Relaxed structures: amorphous SiO2/HfO2 with an oxide layer of 50% Li and 50% Tc

Each slab has the added oxide between SiO2 below and HfO2 above. Learned potentials melted, quenched and relaxed it. DFT then relaxed only its middle, for up to 12 steps.

A slab (Hf24Li4O112Si24Tc4), relaxed in r2SCAN:
168
Lattice="10.5 0 0 0 10.5 0 0 0 30" pbc="T T F"
O 4.412 6.795 5.284
O 7.144 5.593 5.385
O 6.762 8.245 5.424
O 9.366 8.758 5.432
O 7.743 0.365 5.618
O 1.712 7.989 5.614
O 1.966 5.513 5.82
Si 6.051 6.814 5.799
O 9.973 4.476 5.867
Si 2.872 6.86 6.005
Si 7.913 9.271 6.013
O 7.751 3.126 6.163
Si 8.308 4.665 6.189
O 5.55 1.588 6.294
Si 0.274 8.526 6.252
Si 7.18 1.645 6.493
Si 0.908 4.649 6.726
O 0.64 10.018 6.743
O 3.124 0.401 6.844
O 1.903 3.441 7.249
Si 4.538 0.977 7.412
O 5.881 6.712 7.411
O 10.245 7.582 7.452
O 8.402 5.485 7.586
O 3.268 7.054 7.582
Si 1.796 0.036 7.714
O 7.734 9.245 7.661
O 4.245 4.676 7.787
O 7.498 1.3 8.071
O 0.429 5.288 8.158
Si 4.544 6.226 8.169
Si 9.655 6.299 8.237
Si 3.195 3.532 8.261
O 5.365 10.351 8.262
O 4.045 2.17 8.37
O 1.057 1.199 8.609
Si 6.973 10.341 8.62
O 2.264 9.379 8.76
O 4.824 6.558 9.708
O 9.147 6.742 9.673
O 2.779 3.86 9.78
Si 0.523 0.902 10.107
O 7.265 9.99 10.146
O 9.874 10.223 10.152
Si 2.464 9.471 10.405
O 10.275 2.225 10.804
O 1.838 0.43 10.884
O 7.505 2.642 10.864
O 3.981 9.388 10.905
Si 8.591 9.719 11.021
O 7.039 6.052 11.196
Si 5.386 6.247 11.203
Si 8.547 6.671 11.165
O 1.52 8.427 11.239
Si 2.996 4.351 11.3
O 1.817 5.462 11.498
O 4.505 4.918 11.596
O 8.592 8.251 11.645
Tc 8.752 2.161 11.848
O 9.613 5.773 12.002
O 8.514 0.411 12.212
O 5.101 7.449 12.205
O 2.68 3.132 12.32
Si 4.503 8.97 12.446
Si 0.641 5.667 12.594
Si 1.55 8.466 12.897
O 5.507 9.948 13.133
O 8.659 3.075 13.223
O 3.086 8.753 13.281
O 0.679 1.668 13.411
O 0.971 7.027 13.388
O 0.695 4.324 13.534
O 0.535 9.578 13.497
Si 1.675 2.959 13.583
Si 0.246 0.4 14.414
Li 6.136 0.35 14.655
O 9.215 0.6 14.825
O 8.805 5.357 14.941
O 2.402 2.855 14.986
Li 10.45 4.41 15.339
O 6.094 5.288 15.34
O 1.072 0.348 15.814
O 6.831 1.767 15.911
O 1.292 5.796 16.011
O 2.864 8.618 16.031
Tc 7.571 5.386 16.112
O 10.323 2.845 16.348
O 5.175 10.109 16.279
Hf 8.626 1.61 16.525
Hf 1.682 2.065 16.726
O 5.185 7.425 16.78
Tc 4.258 8.817 16.939
O 7.751 6.853 17.031
Li 5.303 1.531 17.115
O 7.811 4.028 17.188
Li 10.344 9.602 17.241
O 2.732 3.861 17.449
Tc 1.964 5.4 17.521
O 8.583 10.376 17.516
O 3.233 1.099 17.621
O 3.084 6.532 18.031
O 3.71 9.088 18.642
O 0.983 1.72 18.744
O 0.657 5.3 18.657
O 8.725 2.102 18.81
O 0.932 9.288 18.772
O 6.217 1.873 18.995
O 6.125 5.385 19.013
O 6.274 8.991 18.961
Hf 2.312 0.184 19.161
Hf 7.321 7.171 19.168
Hf 7.67 0.149 19.305
Hf 7.604 3.764 19.411
O 8.651 5.648 19.516
O 8.754 8.477 19.589
O 3.917 3.671 20.294
Hf 10.302 1.99 20.404
O 3.856 0.292 20.505
Hf 4.942 8.929 20.523
Hf 10.431 9.004 20.481
O 9.179 0.27 20.605
Hf 4.984 2.018 20.574
Hf 10.361 5.267 20.6
Hf 4.849 5.417 20.575
O 3.941 7.181 20.567
O 9.062 3.595 20.791
O 6.373 0.144 21.024
O 1.178 0.237 20.974
O 1.05 3.681 20.974
O 6.376 3.666 21.032
O 0.681 7.144 20.951
O 6.449 7.218 20.989
O 10.437 1.937 22.636
O 10.436 5.435 22.635
O 10.435 8.936 22.636
O 5.183 1.938 22.66
O 5.182 5.437 22.658
O 5.182 8.937 22.659
O 2.465 1.93 22.845
O 7.71 1.939 22.843
O 2.464 5.432 22.842
O 7.709 5.436 22.844
O 2.465 8.932 22.845
O 7.707 8.938 22.846
Hf 1.35 0.181 23.123
Hf 6.595 0.188 23.14
Hf 1.35 3.681 23.121
Hf 6.595 3.687 23.141
Hf 1.35 7.182 23.121
Hf 6.595 7.186 23.141
Hf 3.93 1.931 24.242
Hf 9.187 1.936 24.223
Hf 3.929 5.431 24.24
Hf 9.187 5.435 24.223
Hf 3.93 8.931 24.242
Hf 9.186 8.935 24.223
O 5.225 0.185 24.615
O 10.478 0.186 24.591
O 5.226 3.685 24.617
O 10.481 3.683 24.591
O 5.226 7.182 24.616
O 10.479 7.186 24.59
O 2.782 0.181 24.663
O 8.039 0.189 24.658
O 2.782 3.681 24.658
O 8.041 3.688 24.659
O 2.782 7.18 24.659
O 8.04 7.186 24.657

A slab (Hf24Li4O112Si24Tc4), relaxed in r2SCAN:
168
Lattice="10.5 0 0 0 10.5 0 0 0 30" pbc="T T F"
O 4.008 6.889 5.32
O 1.86 5.415 5.446
O 0.987 2.714 5.458
O 1.375 8.033 5.503
O 0.278 0.039 5.65
O 5.607 4.732 5.69
O 6.736 7.254 5.704
Si 2.464 6.873 5.916
O 9.162 8.438 5.858
O 5.872 1.86 6.041
Si 5.41 6.345 6.014
Si 0.933 4.253 6.079
O 9.908 4.815 6.185
Si 0.179 8.973 6.157
Si 1.073 1.298 6.309
O 6.916 9.828 6.303
O 2.594 0.757 6.53
Si 6.163 3.413 6.507
O 7.766 3.491 6.526
Si 7.649 8.38 6.495
Si 6.219 0.589 7.038
Si 8.824 4.387 7.325
O 2.664 7.051 7.536
O 1.383 4.031 7.609
O 5.21 6.527 7.612
O 4.829 0.07 7.734
O 0.527 1.597 7.839
O 0.377 8.959 7.755
Si 3.307 0.58 7.985
O 5.564 3.476 8.008
O 8.032 5.595 8.005
O 7.292 1.156 8.15
O 7.77 8.082 8.106
Si 3.836 6.4 8.463
O 3.392 2.081 8.608
Si 0.557 3.048 8.588
O 9.531 3.603 8.566
O 3.46 4.846 8.586
Si 4.21 3.451 8.871
O 2.446 10.055 8.948
Si 8.138 6.823 9.016
Si 1.121 9.138 9.169
O 9.565 6.871 9.728
Si 7.298 1.408 9.782
O 4.287 6.924 9.942
O 1.469 7.715 9.916
O 1.176 3.131 10.054
O 7.017 6.701 10.116
O 0.01 9.825 10.142
O 6.371 0.171 10.348
O 6.848 2.895 10.376
O 8.764 1.318 10.498
O 4.38 3.394 10.465
Si 0.305 6.928 10.776
Si 5.624 6.784 10.872
Si 5.716 3.664 11.29
O 0.65 5.452 11.278
Si 0.999 3.838 11.538
Si 9.756 9.444 11.524
O 5.683 5.283 11.601
O 8.149 9.231 11.564
Si 6.57 9.637 11.609
O 5.713 8.238 11.658
Si 9.28 1.704 12.007
O 10.39 8.002 11.973
O 10.137 3.042 12.06
O 10.032 0.268 12.508
O 2.186 3.66 12.528
O 5.58 2.794 12.683
O 6.16 0.082 12.875
O 8.044 1.907 13.031
Li 3.635 3.155 13.337
Si 6.5 1.592 13.395
O 6.443 5.392 14.277
O 0.772 2.091 14.428
Li 0.217 0.038 14.451
O 6.199 1.729 14.946
O 2.231 9.603 14.976
O 6.899 9.244 15.365
O 3.302 2.554 15.532
O 9.238 7.847 15.676
Tc 1.596 2.305 15.883
Tc 6.854 5.291 15.895
O 8.458 4.798 15.976
O 4.211 8.027 16.005
O 9.169 0.097 16.066
Tc 8.288 9.095 16.294
Tc 3.016 9.111 16.416
O 4.165 0.118 16.581
O 5.81 4.034 16.631
O 6.552 6.849 16.616
O 1.254 0.835 16.708
Hf 5.217 1.804 16.677
O 0.915 3.643 16.709
O 1.776 7.905 16.968
Li 8.619 1.738 17.15
O 6.851 1.903 17.879
O 7.85 8.815 17.996
O 2.653 9.694 18.316
O 4.471 2.58 18.414
O 9.939 1.976 18.562
O 2.14 5.512 18.603
O 7.393 5.45 18.61
O 10.149 5.61 18.617
O 2.005 2.169 18.735
O 4.908 5.615 18.689
O 5.245 8.986 18.693
O 10.427 9.105 18.672
Hf 0.969 7.226 18.797
Hf 6.104 3.842 18.907
Hf 6.18 7.243 18.878
Hf 1.028 0.394 18.973
Hf 0.974 3.898 19.01
Li 6.198 0.16 19.162
O 7.793 0.205 20.049
Hf 8.802 5.532 20.092
Hf 3.532 5.657 20.144
O 2.489 7.525 20.071
Hf 8.958 9.06 20.121
Hf 3.792 9.237 20.078
Hf 8.784 1.916 20.193
Hf 3.52 2.115 20.178
O 7.668 3.587 20.184
O 7.72 7.412 20.198
O 2.394 0.333 20.452
O 2.415 3.899 20.481
O 10.259 0.347 20.626
O 4.919 0.467 20.558
O 4.979 3.828 20.607
O 10.181 3.849 20.581
O 4.977 7.309 20.613
O 10.241 7.297 20.564
O 9.082 5.599 22.247
O 9.078 9.108 22.248
O 3.828 2.094 22.262
O 9.078 2.097 22.25
O 3.828 5.593 22.262
O 3.824 9.101 22.262
O 1.11 5.595 22.45
O 6.356 5.598 22.448
O 6.354 9.098 22.449
O 1.11 2.098 22.453
O 6.356 2.095 22.456
O 1.107 9.1 22.455
Hf 5.239 0.347 22.745
Hf 10.493 0.35 22.735
Hf 5.243 3.846 22.742
Hf 10.495 3.846 22.733
Hf 5.242 7.347 22.742
Hf 10.497 7.347 22.731
Hf 2.579 2.095 23.848
Hf 7.833 2.096 23.838
Hf 2.579 5.593 23.846
Hf 7.832 5.598 23.832
Hf 2.578 9.097 23.848
Hf 7.831 9.098 23.834
O 3.875 0.346 24.223
O 9.127 0.35 24.211
O 3.876 3.843 24.218
O 9.127 3.849 24.203
O 3.877 7.346 24.218
O 9.129 7.35 24.201
O 1.432 0.348 24.269
O 6.686 0.345 24.267
O 1.431 3.847 24.269
O 6.687 3.851 24.263
O 1.434 7.344 24.264
O 6.688 7.349 24.262

A slab (Hf24Li4O112Si24Tc4), relaxed in r2SCAN:
168
Lattice="10.5 0 0 0 10.5 0 0 0 30" pbc="T T F"
O 7.545 0.778 5.225
O 10.329 0.141 5.341
O 1.851 8.677 5.453
O 4.796 1.503 5.569
O 2.276 0.732 5.719
O 6.737 3.185 5.737
O 2.401 5.958 5.671
O 8.548 8.969 5.948
Si 8.825 0.057 5.953
Si 6.364 1.635 5.982
O 4.416 7.71 5.954
Si 1.202 10.078 6.046
O 6.147 5.694 6.149
Si 2.773 7.508 6.106
O 2.776 3.269 6.229
Si 3.366 1.736 6.336
Si 2.027 4.667 6.639
O 0.393 4.509 6.685
Si 6.69 4.343 6.849
O 9.346 6.672 6.89
Si 5.548 6.995 6.91
Si 8.456 7.984 7.214
O 8.212 4.478 7.392
O 6.854 7.806 7.422
O 8.913 0.657 7.486
Si 9.656 5.201 7.5
O 6.475 1.238 7.564
O 0.888 9.844 7.637
O 2.497 7.604 7.706
O 3.584 1.217 7.851
O 5.593 3.934 7.992
O 2.55 5.073 8.127
O 4.798 6.534 8.271
Si 7.773 1.135 8.548
O 9.142 8.653 8.519
Si 3.217 6.475 8.617
Si 0.05 9.358 8.939
O 10.115 5.268 9.048
O 8.246 2.534 9.192
Li 2.765 8.931 9.272
Si 3.92 1.138 9.421
Si 5.341 3.741 9.607
O 7.421 0.195 9.812
O 5.132 2.124 9.803
O 0.925 8.322 9.838
O 4.298 10.104 9.945
O 10.29 0.084 9.963
O 3.115 7.024 10.099
O 2.526 1.44 10.174
O 3.987 4.341 10.229
O 6.695 4.358 10.26
Si 7.921 3.342 10.596
Si 10.444 5.009 10.618
O 1.465 4.525 10.798
O 9.321 3.951 11.088
O 10.28 6.439 11.346
Si 7.336 0.659 11.397
Si 0.56 7.821 11.418
Si 2.92 4.314 11.512
Si 10.192 0.031 11.617
O 7.207 2.262 11.56
Si 4.606 9.862 11.615
Si 3.329 7.146 11.74
Si 2.397 1.408 11.822
O 4.47 8.276 11.888
O 6.081 10.358 11.988
O 8.748 0.45 12.112
O 10.212 8.987 12.06
O 0.9 0.931 12.182
O 1.95 7.811 12.202
O 3.47 0.282 12.31
O 2.806 2.895 12.27
O 3.413 5.656 12.304
O 5.18 3.773 12.986
O 7.773 4.682 13.175
O 1.044 4.607 13.738
Tc 6.533 3.897 14.013
O 5.821 7.291 14.213
O 6.993 2.324 14.597
O 9.518 2.927 14.816
Tc 0.133 4.283 15.184
O 6.182 4.766 15.472
O 9.77 5.729 15.602
O 4.155 8.987 15.593
Tc 5.161 7.639 15.739
O 4.222 6.268 16.269
O 1.263 3.914 16.366
O 7.904 0.087 16.543
Hf 8.304 2.117 16.451
O 9.887 8.642 16.478
O 10.086 1.062 16.817
O 6.444 7.85 16.899
O 6.597 3.014 17.357
Li 9.366 6.439 17.417
Tc 9.438 9.96 17.42
O 3.679 3.54 17.472
O 9.27 3.509 17.453
Hf 5.217 4.595 17.465
O 0.271 10.034 18.625
O 5.191 6.215 18.743
O 8.122 6.491 18.847
O 8.349 9.189 18.78
O 8.323 1.319 18.877
O 1.273 7.119 19.01
O 4.773 1.265 19.085
O 1.306 2.008 19.09
O 4.816 8.853 19.089
Hf 9.882 2.79 19.229
Hf 6.555 7.894 19.193
Hf 3.202 2.687 19.287
Li 2.912 8.147 19.257
Hf 6.575 2.373 19.359
O 5.198 3.834 19.587
Li 10.302 8.142 19.683
O 10.354 4.564 19.892
O 7.974 3.662 20.063
O 2.828 4.447 20.183
Hf 1.316 5.898 20.436
O 2.766 9.619 20.419
Hf 1.201 0.296 20.535
Hf 8.483 5.535 20.517
Hf 4.685 10.309 20.491
Hf 4.617 5.557 20.583
Hf 8.364 10.464 20.618
O 6.675 9.294 20.717
O 10.098 9.553 20.899
O 3.035 1.567 21.041
O 9.933 1.602 20.99
O 6.525 6.544 20.951
O 3.151 6.828 21.036
O 6.593 1.329 21.051
O 10.009 6.772 21.085
O 1.281 0.308 22.68
O 4.79 0.307 22.68
O 8.3 0.309 22.68
O 1.288 5.557 22.688
O 4.789 5.557 22.685
O 8.291 5.559 22.683
O 1.288 2.836 22.875
O 4.789 2.832 22.876
O 8.291 2.835 22.872
O 1.286 8.083 22.877
O 4.787 8.082 22.877
O 8.289 8.085 22.872
Hf 3.036 1.721 23.164
Hf 6.542 1.72 23.162
Hf 10.039 1.716 23.166
Hf 3.035 6.968 23.17
Hf 6.539 6.969 23.167
Hf 10.037 6.966 23.168
Hf 1.288 4.301 24.27
Hf 4.789 4.304 24.267
Hf 8.291 4.302 24.266
Hf 1.285 9.555 24.265
Hf 4.788 9.554 24.264
Hf 8.29 9.554 24.263
O 3.035 0.348 24.632
O 6.541 0.347 24.632
O 10.039 0.346 24.643
O 3.039 5.597 24.643
O 6.54 5.596 24.638
O 10.034 5.594 24.642
O 3.038 3.155 24.691
O 6.54 3.155 24.69
O 10.039 3.151 24.693
O 3.037 8.408 24.692
O 6.539 8.407 24.691
O 10.036 8.403 24.693

A slab (Hf24Li4O112Si24Tc4), relaxed in r2SCAN:
168
Lattice="10.5 0 0 0 10.5 0 0 0 30" pbc="T T F"
O 6.318 6.711 5.337
O 3.939 5.173 5.36
O 8.316 8.392 5.515
O 1.421 1.264 5.591
O 9.181 1.003 5.657
O 1.202 4.577 5.655
O 3.978 0.631 5.792
O 5.67 9.144 5.823
O 0.269 9.429 5.791
O 8.992 4.563 5.853
O 10.44 6.802 5.863
O 6.534 1.057 6.016
Si 5.37 5.598 6.028
Si 6.825 8.054 6.098
Si 0.126 0.5 6.174
O 6.305 4.277 6.185
Si 2.709 4.539 6.247
Si 9.786 8.22 6.222
Si 10.389 5.257 6.336
Si 5.329 0.082 6.466
Si 2.78 1.459 6.46
O 3.137 3.019 6.545
Si 7.97 1.132 6.738
Si 7.769 4.099 6.843
O 8.038 2.604 7.373
O 4.993 6.322 7.429
O 2.613 5.385 7.632
O 7.034 8.044 7.727
O 0.086 0.824 7.787
O 9.595 8.329 7.837
O 8.042 10.459 7.85
O 2.591 0.856 7.961
O 10.423 5.112 7.97
O 5.168 0.045 8.089
O 7.86 4.992 8.193
Si 8.206 8.943 8.416
Si 3.793 6.082 8.472
Si 1.27 0.757 8.888
Si 9.235 4.966 9.062
Si 5.299 0.967 9.401
O 6.507 2.005 9.45
O 3.6 7.419 9.37
O 4.464 4.955 9.455
O 1.319 9.824 9.685
O 1.101 2.049 9.883
O 8.819 3.591 9.907
O 7.989 8.842 10.002
O 9.456 6.133 10.13
O 6.652 6.494 10.211
O 4.25 0.752 10.477
Si 7.409 2.985 10.505
Si 5.515 5.392 10.625
Si 4.169 7.733 10.893
O 6.32 4.072 11.03
O 0.829 4.581 11.032
O 0.98 7.396 11.015
Si 7.054 7.889 10.951
O 5.559 8.627 11.051
Si 1.49 8.949 11.062
Si 1.025 2.946 11.273
Si 0.1 6.038 11.298
O 3.077 8.756 11.502
O 4.523 6.3 11.597
O 7.795 2.056 11.708
O 2.525 2.793 11.936
Li 4.507 10.198 11.974
O 0.807 9.864 12.186
O 10.394 2.353 12.25
O 7.759 7.67 12.358
O 9.863 6.114 12.723
O 8.278 10.391 12.804
O 4.745 1.258 13.002
Tc 8.933 1.411 13.096
Tc 3.588 2.436 13.407
Si 8.907 7.229 13.452
O 7.049 5.194 13.742
O 9.845 8.487 13.792
Si 0.444 9.65 13.777
O 4.455 3.746 13.958
O 1.875 4.642 14.248
O 10.265 0.543 14.32
O 8.202 2.208 14.361
O 2.663 1.74 14.621
O 1.744 9.279 14.583
O 8.307 6.906 14.909
O 5.06 6.245 15.218
Tc 6.722 5.713 15.342
O 0.306 2.888 15.748
Tc 1.518 4.145 15.853
O 4.432 9.125 15.982
O 6.806 4.31 16.227
Li 8.26 8.316 16.279
Hf 2.602 9.448 16.351
Hf 9.853 1.162 16.619
O 2.909 3.562 16.603
O 0.929 5.429 16.805
O 8.781 10.029 16.843
O 6.922 6.899 16.949
O 2.569 7.64 17.021
O 1.434 0.565 17.102
O 8.464 2.428 17.056
Hf 4.605 7.305 17.082
O 4.273 5.615 18.189
Li 2.267 6.146 18.226
O 9.688 8.101 18.542
O 4.58 8.463 18.638
O 9.934 1.159 18.679
O 9.116 4.781 18.685
O 3.618 1.069 18.928
Hf 1.606 1.204 19.043
Hf 8.215 2.799 18.986
Hf 8.273 6.622 18.964
Hf 8.564 9.977 18.954
O 6.318 3.322 19.333
O 7.261 8.505 19.32
O 7.179 0.927 19.407
O 1.295 3.175 19.431
Li 3.459 9.702 19.448
O 1.611 9.746 19.703
O 1.26 6.355 19.786
Hf 5.003 4.847 19.909
O 6.579 6.147 19.895
Hf 5.237 1.433 20.09
Hf 0.169 4.644 20.136
Hf 0.42 8.173 20.186
Hf 5.559 8.062 20.28
O 4.205 3.077 20.704
O 9.281 3.153 20.68
O 4.215 6.562 20.741
O 9.355 6.553 20.679
O 9.493 9.712 20.667
O 4.729 9.991 20.729
O 0.229 1.247 22.315
O 5.479 1.248 22.317
O 0.23 4.757 22.312
O 5.48 4.753 22.316
O 0.231 8.254 22.314
O 5.48 8.254 22.316
O 2.952 1.257 22.51
O 8.201 1.258 22.51
O 2.953 4.757 22.511
O 8.201 4.757 22.509
O 2.952 8.256 22.509
O 8.204 8.255 22.51
Hf 4.066 3.007 22.803
Hf 9.315 3.008 22.799
Hf 4.067 6.508 22.8
Hf 9.318 6.507 22.797
Hf 4.068 10.007 22.799
Hf 9.318 10.007 22.797
Hf 1.482 1.254 23.899
Hf 6.732 1.254 23.901
Hf 1.481 4.756 23.898
Hf 6.732 4.756 23.901
Hf 1.481 8.255 23.899
Hf 6.733 8.255 23.9
O 0.189 3.008 24.268
O 2.629 3.006 24.326
O 5.439 3.006 24.274
O 7.88 3.007 24.326
O 0.188 6.508 24.271
O 2.629 6.506 24.324
O 5.439 6.51 24.272
O 7.881 6.504 24.325
O 0.188 10.006 24.271
O 2.629 10.006 24.323
O 5.439 10.007 24.272
O 7.88 10.005 24.323

A slab (Hf24Li4O112Si24Tc4), relaxed in r2SCAN:
168
Lattice="10.5 0 0 0 10.5 0 0 0 30" pbc="T T F"
O 1.486 5.811 5.194
O 1.448 0.438 5.488
O 2.027 2.975 5.45
O 0.643 8.482 5.551
O 9.312 0.175 5.869
O 3.98 1.221 5.865
O 10.128 4.132 5.947
Si 1.259 4.335 5.908
O 6.756 0.891 6.031
Si 1.515 7.2 6.103
O 5.111 9.277 6.112
Si 0.287 9.986 6.11
Si 2.407 1.551 6.184
O 3.102 7.544 6.317
Si 5.26 0.381 6.436
Si 8.188 0.898 6.843
Si 4.492 8.036 6.995
O 7.865 5.227 7.124
O 8.543 2.497 7.17
Si 9.067 4.085 7.202
O 5.612 6.841 7.191
O 1.867 4.511 7.411
O 0.76 6.857 7.51
O 0.387 9.993 7.733
O 2.063 1.444 7.814
O 5.217 0.581 8.037
Si 6.961 6.324 7.989
O 8.077 10.421 8.188
Si 0.943 5.465 8.331
O 7.754 7.709 8.422
O 10.018 4.666 8.454
O 4.125 8.691 8.452
Si 0.948 0.635 8.735
O 10.323 1.77 9.138
Si 4.861 9.972 9.145
Si 7.74 9.181 9.195
O 6.507 5.45 9.293
O 8.277 3.481 9.782
O 1.595 5.623 9.808
O 6.232 9.398 9.774
Li 3.018 7.094 9.986
O 1.354 10.441 10.097
O 3.9 0.154 10.176
Si 9.617 2.67 10.293
Si 7.195 4.508 10.442
O 8.726 9.252 10.47
O 0.214 3.666 10.942
O 2.193 8.084 11.082
O 6.066 3.614 11.181
Si 1.005 5.031 11.256
O 7.925 5.538 11.445
Si 1.583 9.466 11.404
O 9.053 1.735 11.46
O 2.91 2.322 11.457
Si 3.641 0.882 11.571
O 10.478 6.109 11.85
Si 9.082 9.276 12.077
O 5.113 1.187 12.164
O 2.241 4.706 12.248
O 0.178 9.502 12.238
Si 8.978 6.246 12.448
O 2.622 10.391 12.372
Si 5.713 2.678 12.48
O 8.645 7.814 12.64
Si 2.879 3.296 12.788
Si 8.527 1.555 12.987
O 8.344 10.415 12.988
O 7.105 2.345 13.232
O 4.465 3.454 13.213
O 8.899 5.456 13.837
O 1.968 2.574 13.91
O 9.578 2.193 14.002
Li 1.901 0.465 14.079
O 2.704 6.799 14.72
O 3.542 0.38 15.245
Hf 0.46 2.825 15.313
Si 8.573 5.282 15.405
O 0.599 0.696 15.572
O 1.593 4.543 15.628
O 7.028 4.933 15.662
O 9.534 4.15 16.021
O 4.064 4.418 15.97
Tc 2.805 5.806 16.058
O 8.996 6.753 16.083
O 7.206 9.163 16.732
Tc 3.448 0.533 16.93
O 4.314 6.652 16.882
O 8.604 1.051 16.987
Hf 5.606 5.181 17.009
O 9.753 9.215 17.03
Tc 10.167 0.506 17.149
Tc 8.287 8.031 17.23
O 3.052 2.206 17.265
O 0.464 2.304 17.432
O 1.842 6.411 17.407
O 2.191 9.901 17.449
O 4.957 0.139 17.547
O 6.926 6.693 17.688
Li 9.974 4.039 17.843
O 5.986 4.578 18.927
O 0.118 0.262 18.974
O 0.839 4.458 19.14
O 3.321 4.497 19.1
O 8.572 7.744 19.11
Hf 2.133 2.807 19.266
O 8.671 4.438 19.256
O 0.748 7.92 19.289
O 3.002 0.854 19.43
O 3.292 7.936 19.373
Hf 1.95 6.219 19.544
O 5.689 2.073 19.581
Hf 7.421 5.996 19.557
Hf 1.956 9.531 19.622
Li 7.379 2.978 19.729
O 5.668 9.676 20.475
O 0.633 2.457 20.621
Hf 4.618 4.47 20.634
O 5.803 6.339 20.726
Hf 4.595 0.83 20.77
Hf 10.015 4.273 20.753
Hf 4.66 8.034 20.818
Hf 9.869 7.965 20.786
Hf 9.813 0.804 20.855
O 5.857 2.68 20.948
O 0.523 6.121 21.001
O 3.292 2.811 21.088
O 8.659 2.541 21.19
O 3.285 6.062 21.205
O 0.643 9.687 21.157
O 8.611 9.675 21.207
O 8.535 6.216 21.252
O 3.269 9.632 21.295
O 4.469 0.896 22.887
O 9.716 0.906 22.875
O 4.473 4.399 22.884
O 9.717 4.403 22.878
O 4.473 7.891 22.89
O 9.72 7.9 22.879
O 1.942 0.891 23.071
O 7.188 0.906 23.078
O 1.942 4.391 23.073
O 7.19 4.408 23.083
O 1.946 7.89 23.078
O 7.191 7.903 23.082
Hf 3.058 2.643 23.364
Hf 8.304 2.655 23.363
Hf 3.061 6.139 23.368
Hf 8.306 6.155 23.367
Hf 3.059 9.642 23.369
Hf 8.303 9.655 23.362
Hf 0.469 0.894 24.459
Hf 5.72 0.901 24.472
Hf 0.47 4.391 24.462
Hf 5.72 4.401 24.474
Hf 0.471 7.892 24.463
Hf 5.722 7.899 24.477
O 4.426 2.651 24.841
O 9.676 2.651 24.835
O 4.423 6.143 24.849
O 9.674 6.149 24.841
O 4.423 9.648 24.848
O 9.673 9.655 24.833
O 1.618 2.64 24.885
O 6.869 2.652 24.894
O 1.615 6.138 24.886
O 6.868 6.155 24.9
O 1.614 9.641 24.886
O 6.865 9.652 24.891
